Relaxed structures from a DFT study of Be on Si's site in SiC (P63mc); 4H polytype, hexagonal (h) Si site

They can include metastable forms, forms that only their symmetry keeps from distorting, and reference structures, such as a clean host or a free molecule. Many lattices were held, and may come from another functional.

A supercell with the defect (1 Be, 36 C and 35 Si atoms, charge -2), relaxed in r2SCAN:
72
Lattice="9.228 0 0 4.614 7.9917 0 0 0 10.0714" pbc="T T T"
Si 3.067 0.001 0.008
Si 6.155 0.001 0.008
Si 4.611 2.668 0.011
Si 3.078 5.323 0.011
Si 6.144 5.323 0.011
Si 9.225 5.319 0.008
Si 9.225 0.003 0.051
Si 7.691 2.659 0.051
Si 10.758 2.659 0.051
C 3.076 0 1.889
C 6.153 0 1.889
C 1.547 2.668 1.888
C 4.614 2.655 1.894
C 7.682 2.668 1.888
C 6.159 5.331 1.894
C 9.228 5.326 1.889
C 12.297 5.331 1.894
C 4.614 7.981 1.888
Si 3.042 1.795 2.504
Si 6.191 1.796 2.504
Be 9.231 1.778 2.518
Si 4.617 4.442 2.506
Si 7.696 4.401 2.504
Si 10.766 4.401 2.504
Si 6.121 7.128 2.504
Si 9.231 7.106 2.512
Si 12.34 7.128 2.504
C 3.08 1.783 4.41
C 6.16 1.783 4.41
C 9.234 1.782 4.433
C 4.62 4.446 4.409
C 7.696 4.444 4.41
C 10.772 4.444 4.41
C 6.156 7.111 4.41
C 9.234 7.11 4.412
C 12.312 7.111 4.41
Si 3.073 0.007 5.024
Si 6.161 0.007 5.024
Si 9.231 0.042 5.014
Si 7.726 2.648 5.014
Si 10.736 2.648 5.014
Si 4.617 2.662 5.024
Si 6.159 5.334 5.024
Si 9.231 5.324 5.024
Si 12.303 5.334 5.024
C 3.076 0.001 6.921
C 6.154 0.001 6.921
C 1.544 2.667 6.926
C 4.615 2.664 6.918
C 7.685 2.667 6.926
C 3.077 5.327 6.918
C 6.152 5.327 6.918
C 9.229 5.326 6.921
C 4.615 7.985 6.926
Si 1.53 0.889 7.562
Si 4.612 0.887 7.554
Si 7.695 0.889 7.562
Si 3.072 3.548 7.558
Si 6.152 3.548 7.558
Si 9.226 3.542 7.562
Si 4.612 6.216 7.558
Si 7.687 6.213 7.554
Si 10.765 6.213 7.554
C 4.608 0.883 9.447
C 3.07 3.547 9.443
C 6.146 3.547 9.443
C 4.608 6.21 9.443
C 7.684 6.21 9.447
C 10.76 6.21 9.447
C 1.53 0.884 9.451
C 7.685 0.884 9.451
C 9.222 3.545 9.451

A supercell with the defect (1 Be, 128 C and 127 Si atoms, charge -2), relaxed in r2SCAN:
256
Lattice="12.304 0 0 6.152 10.6556 0 0 0 20.1428" pbc="T T T"
Si 3.066 0.004 0.011
Si 6.151 0.002 0.006
Si 9.235 0.004 0.011
Si 4.608 2.666 0.009
Si 7.694 2.666 0.009
Si 3.075 5.321 0.009
Si 6.151 5.327 0.004
Si 9.228 5.321 0.01
Si 12.303 5.317 0.011
Si 4.618 7.994 0.009
Si 7.684 7.994 0.01
Si 10.763 7.989 0.006
Si 13.843 7.989 0.006
Si 12.303 0.007 0.054
Si 10.772 2.659 0.054
Si 13.834 2.659 0.054
C 3.074 0.001 1.889
C 9.228 0 1.889
C 1.55 2.67 1.888
C 4.618 2.66 1.892
C 7.687 2.659 1.892
C 10.755 2.669 1.888
C 6.152 5.328 1.889
C 9.231 5.332 1.892
C 12.304 5.325 1.889
C 15.378 5.333 1.892
C 7.695 7.992 1.892
C 10.767 7.992 1.89
C 13.84 7.992 1.89
C 16.912 7.992 1.892
C 6.151 10.643 1.888
C 12.303 10.654 1.89
Si 3.036 1.793 2.506
Si 6.153 1.78 2.514
Si 9.27 1.792 2.506
Be 12.307 1.778 2.519
Si 4.61 4.438 2.512
Si 7.697 4.437 2.512
Si 10.774 4.395 2.506
Si 13.837 4.397 2.506
Si 6.153 7.111 2.512
Si 9.225 7.102 2.514
Si 12.304 7.094 2.515
Si 15.384 7.102 2.514
Si 7.655 9.797 2.506
Si 10.758 9.773 2.515
Si 13.851 9.773 2.515
Si 16.953 9.796 2.506
C 3.077 1.779 4.411
C 6.154 1.778 4.413
C 9.232 1.778 4.411
C 12.306 1.778 4.433
C 4.616 4.442 4.411
C 7.692 4.441 4.411
C 10.768 4.439 4.411
C 13.845 4.44 4.411
C 6.154 7.106 4.411
C 9.229 7.105 4.413
C 12.306 7.104 4.412
C 15.383 7.105 4.413
C 7.69 9.771 4.411
C 10.767 9.77 4.412
C 13.844 9.769 4.412
C 16.921 9.771 4.411
Si 3.068 0.006 5.021
Si 6.153 0.001 5.027
Si 9.237 0.006 5.021
Si 12.305 0.041 5.007
Si 10.802 2.644 5.007
Si 13.809 2.645 5.007
Si 4.607 2.661 5.025
Si 7.7 2.661 5.025
Si 6.153 5.329 5.026
Si 9.237 5.323 5.024
Si 12.305 5.318 5.021
Si 15.374 5.323 5.025
Si 7.69 8.003 5.024
Si 10.766 7.992 5.026
Si 13.843 7.992 5.027
Si 16.92 8.002 5.025
C 3.076 0.001 6.921
C 6.152 0 6.922
C 9.229 0 6.921
C 1.544 2.667 6.926
C 4.615 2.665 6.922
C 7.69 2.665 6.922
C 10.76 2.667 6.926
C 3.077 5.328 6.922
C 6.152 5.328 6.922
C 9.228 5.328 6.922
C 12.304 5.327 6.921
C 4.615 7.991 6.922
C 7.69 7.991 6.922
C 10.766 7.992 6.922
C 13.842 7.992 6.922
C 6.152 10.649 6.926
Si 1.532 0.89 7.543
Si 4.611 0.888 7.546
Si 7.692 0.888 7.546
Si 10.77 0.89 7.543
Si 3.071 3.549 7.547
Si 9.231 3.549 7.547
Si 12.303 3.545 7.543
Si 6.151 3.55 7.546
Si 4.612 6.216 7.546
Si 7.691 6.216 7.546
Si 10.766 6.212 7.545
Si 13.841 6.212 7.546
Si 6.151 8.884 7.547
Si 9.226 8.881 7.545
Si 12.303 8.879 7.547
Si 15.381 8.881 7.546
C 1.536 0.886 9.448
C 4.612 0.887 9.447
C 7.688 0.886 9.447
C 10.763 0.886 9.448
C 3.076 3.551 9.449
C 6.15 3.55 9.447
C 9.224 3.551 9.449
C 12.302 3.55 9.448
C 4.612 6.214 9.447
C 7.688 6.214 9.446
C 10.764 6.214 9.446
C 13.84 6.214 9.447
C 6.15 8.876 9.449
C 9.226 8.878 9.446
C 12.302 8.878 9.446
C 15.378 8.878 9.447
Si -0.001 -0.001 10.066
Si 3.074 0 10.067
Si 6.151 0 10.067
Si 9.228 0 10.067
Si 1.537 2.663 10.066
Si 4.613 2.664 10.068
Si 7.689 2.664 10.068
Si 10.765 2.663 10.066
Si 3.076 5.326 10.068
Si 6.151 5.327 10.067
Si 9.227 5.326 10.067
Si 12.303 5.325 10.067
Si 4.614 7.991 10.068
Si 7.688 7.991 10.067
Si 10.764 7.99 10.067
Si 13.841 7.99 10.067
C 0 0 11.958
C 3.076 0 11.958
C 6.152 0 11.958
C 9.228 0 11.958
C 1.538 2.664 11.958
C 4.614 2.663 11.958
C 7.69 2.663 11.958
C 10.766 2.664 11.958
C 3.076 5.328 11.958
C 6.152 5.328 11.958
C 9.228 5.328 11.958
C 12.304 5.328 11.958
C 4.613 7.991 11.958
C 7.69 7.991 11.958
C 10.766 7.992 11.958
C 13.842 7.992 11.958
Si 3.076 1.777 12.591
Si 6.153 1.776 12.59
Si 9.229 1.777 12.591
Si 12.305 1.777 12.591
Si 4.615 4.44 12.59
Si 7.691 4.44 12.59
Si 10.767 4.44 12.591
Si 13.842 4.44 12.591
Si 6.153 7.105 12.59
Si 9.229 7.104 12.59
Si 12.305 7.104 12.59
Si 15.381 7.104 12.59
Si 7.69 9.769 12.591
Si 10.766 9.768 12.59
Si 13.843 9.768 12.59
Si 16.919 9.769 12.591
C 3.078 1.778 14.483
C 6.154 1.777 14.482
C 9.23 1.778 14.483
C 12.306 1.778 14.483
C 4.616 4.442 14.483
C 7.692 4.442 14.483
C 10.768 4.441 14.483
C 13.844 4.441 14.483
C 6.154 7.106 14.483
C 9.23 7.106 14.482
C 12.306 7.105 14.483
C 15.382 7.106 14.482
C 7.692 9.77 14.483
C 10.768 9.769 14.483
C 13.844 9.769 14.483
C 16.92 9.77 14.483
Si 0.001 0.002 15.115
Si 3.076 0.002 15.114
Si 6.153 0.001 15.112
Si 9.23 0.001 15.114
Si 1.538 2.664 15.115
Si 4.615 2.664 15.112
Si 7.691 2.664 15.112
Si 10.768 2.664 15.115
Si 3.077 5.329 15.112
Si 6.153 5.329 15.111
Si 9.23 5.329 15.112
Si 12.305 5.328 15.114
Si 4.615 7.993 15.112
Si 7.691 7.993 15.112
Si 10.767 7.993 15.112
Si 13.843 7.992 15.112
C 0 0.001 16.995
C 3.075 0.001 16.996
C 6.152 0 16.995
C 9.229 0.001 16.996
C 1.538 2.664 16.995
C 4.614 2.664 16.993
C 7.69 2.664 16.993
C 10.767 2.664 16.995
C 3.076 5.328 16.993
C 6.152 5.328 16.994
C 9.229 5.328 16.993
C 12.304 5.326 16.996
C 4.614 7.992 16.993
C 7.691 7.992 16.993
C 10.766 7.992 16.995
C 13.842 7.992 16.995
Si 1.534 0.889 17.644
Si 4.612 0.888 17.634
Si 7.691 0.888 17.634
Si 10.768 0.889 17.644
Si 12.303 3.548 17.644
Si 3.074 3.55 17.637
Si 6.151 3.551 17.633
Si 9.229 3.55 17.637
Si 4.613 6.216 17.633
Si 7.69 6.216 17.633
Si 10.766 6.213 17.634
Si 13.841 6.213 17.634
Si 6.151 8.881 17.637
Si 9.226 8.88 17.634
Si 12.303 8.879 17.632
Si 15.38 8.88 17.634
C 1.534 0.887 19.523
C 4.612 0.886 19.52
C 7.688 0.886 19.52
C 10.765 0.887 19.523
C 3.074 3.55 19.514
C 6.15 3.549 19.519
C 9.227 3.549 19.514
C 12.302 3.548 19.523
C 4.611 6.215 19.519
C 7.689 6.215 19.519
C 10.764 6.213 19.52
C 13.84 6.213 19.52
C 6.15 8.879 19.514
C 9.226 8.879 19.52
C 12.302 8.878 19.52
C 15.378 8.878 19.52

A supercell with the defect (1 Be, 36 C and 35 Si atoms, charge -2), relaxed in HSE06 with r2SCAN's correction to the forces for the k-mesh:
72
Lattice="9.2062 0 0 4.6031 7.9728 0 0 0 10.0483" pbc="T T T"
Si 3.059 0.001 0.008
Si 6.141 0.001 0.008
Si 4.6 2.661 0.011
Si 3.07 5.31 0.011
Si 6.129 5.31 0.011
Si 9.203 5.306 0.008
Si 9.203 0.004 0.05
Si 7.674 2.652 0.05
Si 10.732 2.652 0.05
C 3.068 -0.001 1.885
C 6.138 0 1.885
C 4.603 2.648 1.891
C 1.541 2.661 1.885
C 7.666 2.661 1.885
C 6.145 5.319 1.891
C 9.206 5.314 1.885
C 12.267 5.319 1.891
C 4.603 7.965 1.885
Si 3.034 1.79 2.499
Si 6.177 1.791 2.499
Be 9.209 1.774 2.514
Si 4.606 4.431 2.501
Si 7.678 4.391 2.499
Si 10.74 4.391 2.499
Si 6.107 7.112 2.499
Si 9.209 7.089 2.507
Si 12.311 7.112 2.499
C 3.073 1.779 4.4
C 6.145 1.779 4.4
C 9.212 1.778 4.42
C 4.609 4.435 4.399
C 7.678 4.433 4.4
C 10.747 4.433 4.4
C 6.142 7.093 4.4
C 9.212 7.093 4.402
C 12.283 7.093 4.4
Si 3.066 0.007 5.013
Si 6.147 0.007 5.013
Si 9.209 0.041 5.001
Si 7.708 2.642 5.001
Si 10.711 2.642 5.001
Si 4.606 2.656 5.013
Si 6.145 5.321 5.013
Si 9.209 5.311 5.013
Si 12.274 5.321 5.013
C 3.068 0.001 6.906
C 6.139 0.001 6.906
C 1.541 2.661 6.909
C 4.604 2.658 6.903
C 7.667 2.661 6.909
C 3.07 5.315 6.903
C 6.138 5.315 6.903
C 9.207 5.314 6.906
C 4.604 7.967 6.909
Si 1.526 0.887 7.544
Si 4.601 0.885 7.537
Si 7.677 0.887 7.544
Si 3.064 3.54 7.541
Si 6.138 3.54 7.541
Si 9.204 3.534 7.543
Si 4.601 6.202 7.541
Si 7.669 6.198 7.537
Si 10.74 6.198 7.537
C 1.527 0.882 9.429
C 4.597 0.881 9.425
C 7.667 0.882 9.429
C 3.062 3.538 9.422
C 6.131 3.538 9.422
C 9.2 3.537 9.428
C 4.597 6.196 9.422
C 7.665 6.196 9.425
C 10.735 6.196 9.425

A supercell with the defect (1 Be, 36 C and 35 Si atoms, charge -2), relaxed in PBEsol with r2SCAN's correction to the forces for the k-mesh:
72
Lattice="9.2371 0 0 4.6185 7.9995 0 0 0 10.0796" pbc="T T T"
Si 3.069 0.001 0.008
Si 6.161 0.001 0.008
Si 4.615 2.67 0.012
Si 3.081 5.328 0.012
Si 6.149 5.328 0.012
Si 9.233 5.323 0.008
Si 9.234 0.004 0.051
Si 7.7 2.661 0.051
Si 10.768 2.661 0.051
C 3.079 -0.001 1.891
C 6.159 -0.001 1.891
C 1.541 2.666 1.894
C 4.619 2.656 1.897
C 7.697 2.666 1.894
C 6.166 5.337 1.897
C 9.237 5.332 1.891
C 12.308 5.337 1.897
C 4.619 7.998 1.894
Si 3.044 1.796 2.506
Si 6.198 1.796 2.506
Be 9.24 1.779 2.521
Si 4.621 4.446 2.508
Si 7.704 4.405 2.506
Si 10.776 4.405 2.506
Si 6.127 7.136 2.506
Si 9.24 7.112 2.514
Si 12.352 7.136 2.506
C 3.084 1.785 4.413
C 6.166 1.785 4.414
C 9.243 1.784 4.426
C 7.704 4.448 4.413
C 10.784 4.449 4.414
C 4.625 4.451 4.412
C 6.163 7.118 4.414
C 9.244 7.117 4.416
C 12.325 7.118 4.413
Si 3.076 0.007 5.028
Si 6.168 0.007 5.028
Si 9.24 0.042 5.016
Si 4.622 2.666 5.028
Si 7.734 2.651 5.016
Si 10.747 2.651 5.016
Si 6.165 5.339 5.028
Si 9.24 5.33 5.029
Si 12.315 5.339 5.028
C 3.079 0.001 6.927
C 6.16 0.001 6.927
C 1.546 2.669 6.929
C 4.619 2.667 6.924
C 7.693 2.669 6.929
C 3.081 5.333 6.924
C 6.158 5.332 6.924
C 9.238 5.331 6.927
C 4.619 7.993 6.929
Si 1.531 0.89 7.567
Si 4.617 0.888 7.56
Si 7.703 0.89 7.567
Si 9.235 3.545 7.567
Si 3.075 3.552 7.564
Si 6.159 3.552 7.565
Si 4.617 6.222 7.564
Si 7.694 6.219 7.56
Si 10.776 6.219 7.56
C 1.531 0.885 9.458
C 4.612 0.884 9.455
C 7.693 0.885 9.458
C 3.072 3.55 9.452
C 6.152 3.549 9.452
C 9.231 3.548 9.458
C 4.612 6.217 9.452
C 7.691 6.216 9.455
C 10.77 6.216 9.455
